Relaxed structures: Pca21 PtGeSe(100) on P42/ncm AuBr(001)

1 cell of PtGeSe(100) on 2 of AuBr(001), with [010] along [110]; the film is strained by −1.6% and −2.9% in the plane and +1.5% along its normal. The learned potential PET-MAD placed the film on the substrate, for up to three pairs of terminations. DFT then relaxed up to 6 Å on each side of the interface, with the rest of the substrate held and the rest of the film rigid, and the same atoms of each slab alone.

The interface (12 Au, 12 Br, 16 Ge, 16 Pt and 16 Se atoms), relaxed in r2SCAN+rVV10:
72
Lattice="4.1836 4.1836 0 -4.1836 4.1836 0 0 0 56" pbc="T T F"
Br 0.002 2.089 6.98
Br 0.002 6.273 6.98
Au -1.042 3.131 8.975
Au -3.136 5.225 8.972
Au 1.048 5.225 8.972
Au -1.042 7.314 8.975
Br -2.089 4.176 10.959
Br 2.095 4.176 10.959
Br 0 2.092 13.261
Br 0 6.276 13.261
Au -1.046 1.046 15.247
Au -3.138 3.138 15.247
Au 1.046 3.138 15.247
Au -1.046 5.23 15.247
Br -2.092 4.184 17.233
Br 2.092 4.184 17.233
Br -0.053 6.314 19.421
Br -0.013 2.092 19.583
Au 3.086 3.181 21.408
Au 1.003 5.255 21.384
Au 1.039 1.048 21.575
Au -1.074 3.153 21.561
Br 2.051 4.261 23.393
Br -2.109 4.184 23.581
Se 0.082 2.145 25.891
Ge -1.069 7.269 26.277
Pt 2.233 5.172 26.803
Pt -1.994 5.195 26.901
Ge 0.157 4.059 27.434
Se 1.071 7.263 27.396
Se -0.967 0.984 29.105
Ge -1.899 6.189 29.13
Pt 0.21 3.088 29.75
Pt 0.17 7.199 29.88
Se -1.903 4.196 30.548
Ge 1.273 5.12 30.566
Se 0.198 2.11 32.149
Ge -0.813 7.204 32.133
Pt 2.262 5.091 32.822
Pt -1.865 5.163 32.939
Ge 0.205 4.059 33.629
Se 1.127 7.226 33.615
Se 3.219 5.136 35.212
Ge -1.89 6.152 35.197
Pt 0.226 3.071 35.886
Pt 0.17 7.183 36.004
Se -1.894 4.203 36.676
Ge 1.278 5.111 36.693
Se 0.198 2.11 38.278
Ge -0.813 7.204 38.261
Pt 2.262 5.091 38.951
Pt -1.865 5.163 39.067
Se 1.127 7.226 39.744
Ge 0.205 4.059 39.757
Se 3.219 5.136 41.34
Ge -1.89 6.152 41.326
Pt 0.226 3.071 42.015
Pt 0.17 7.183 42.133
Se -1.894 4.203 42.805
Ge 1.278 5.111 42.821
Se 0.2 2.097 44.406
Ge -0.83 7.208 44.388
Pt 2.27 5.109 45.078
Pt -1.869 5.156 45.195
Ge 0.206 4.067 45.834
Se 1.123 7.235 45.83
Ge -1.903 6.13 47.534
Se 3.216 5.145 47.562
Pt 0.156 3.079 48.064
Pt 0.208 7.231 48.121
Ge 1.065 5.136 48.711
Se -1.934 4.208 49.057

The strained slab of Pca21 PtGeSe(100) alone (16 Ge, 16 Pt and 16 Se atoms), relaxed in r2SCAN+rVV10:
48
Lattice="4.1836 4.1836 0 -4.1836 4.1836 0 0 0 38.4" pbc="T T F"
Se 0.021 2.205 7.607
Ge 3.024 3.147 7.971
Pt 2.17 5.229 8.525
Pt -2.063 5.254 8.639
Se 0.989 7.322 9.101
Ge 0.091 4.12 9.164
Se -1.035 1.039 10.819
Ge -1.956 6.249 10.856
Pt 0.147 3.142 11.474
Pt 0.11 7.254 11.603
Se -1.964 4.251 12.272
Ge 1.212 5.174 12.29
Se 0.134 2.163 13.873
Ge -0.877 7.257 13.857
Pt 2.197 5.144 14.546
Pt -1.929 5.216 14.662
Se 1.062 7.279 15.339
Ge 0.14 4.111 15.352
Se 3.154 5.188 16.935
Ge -1.954 6.204 16.921
Pt 0.161 3.123 17.61
Pt 0.105 7.235 17.728
Se -1.958 4.256 18.4
Ge 1.213 5.164 18.416
Se 0.134 2.163 20.001
Ge -0.877 7.257 19.985
Pt 2.197 5.144 20.674
Pt -1.929 5.216 20.791
Ge 0.14 4.111 21.481
Se 1.062 7.279 21.467
Ge -1.954 6.204 23.05
Se 3.154 5.188 23.064
Pt 0.161 3.123 23.739
Pt 0.105 7.235 23.857
Se -1.958 4.256 24.529
Ge 1.213 5.164 24.545
Se 0.136 2.15 26.13
Ge -0.894 7.261 26.112
Pt 2.205 5.162 26.801
Pt -1.934 5.209 26.919
Ge 0.141 4.12 27.558
Se 1.058 7.288 27.554
Se 3.152 5.197 29.286
Ge -1.968 6.183 29.258
Pt 0.091 3.132 29.788
Pt 0.143 7.284 29.845
Ge 1 5.189 30.435
Se -1.999 4.261 30.78
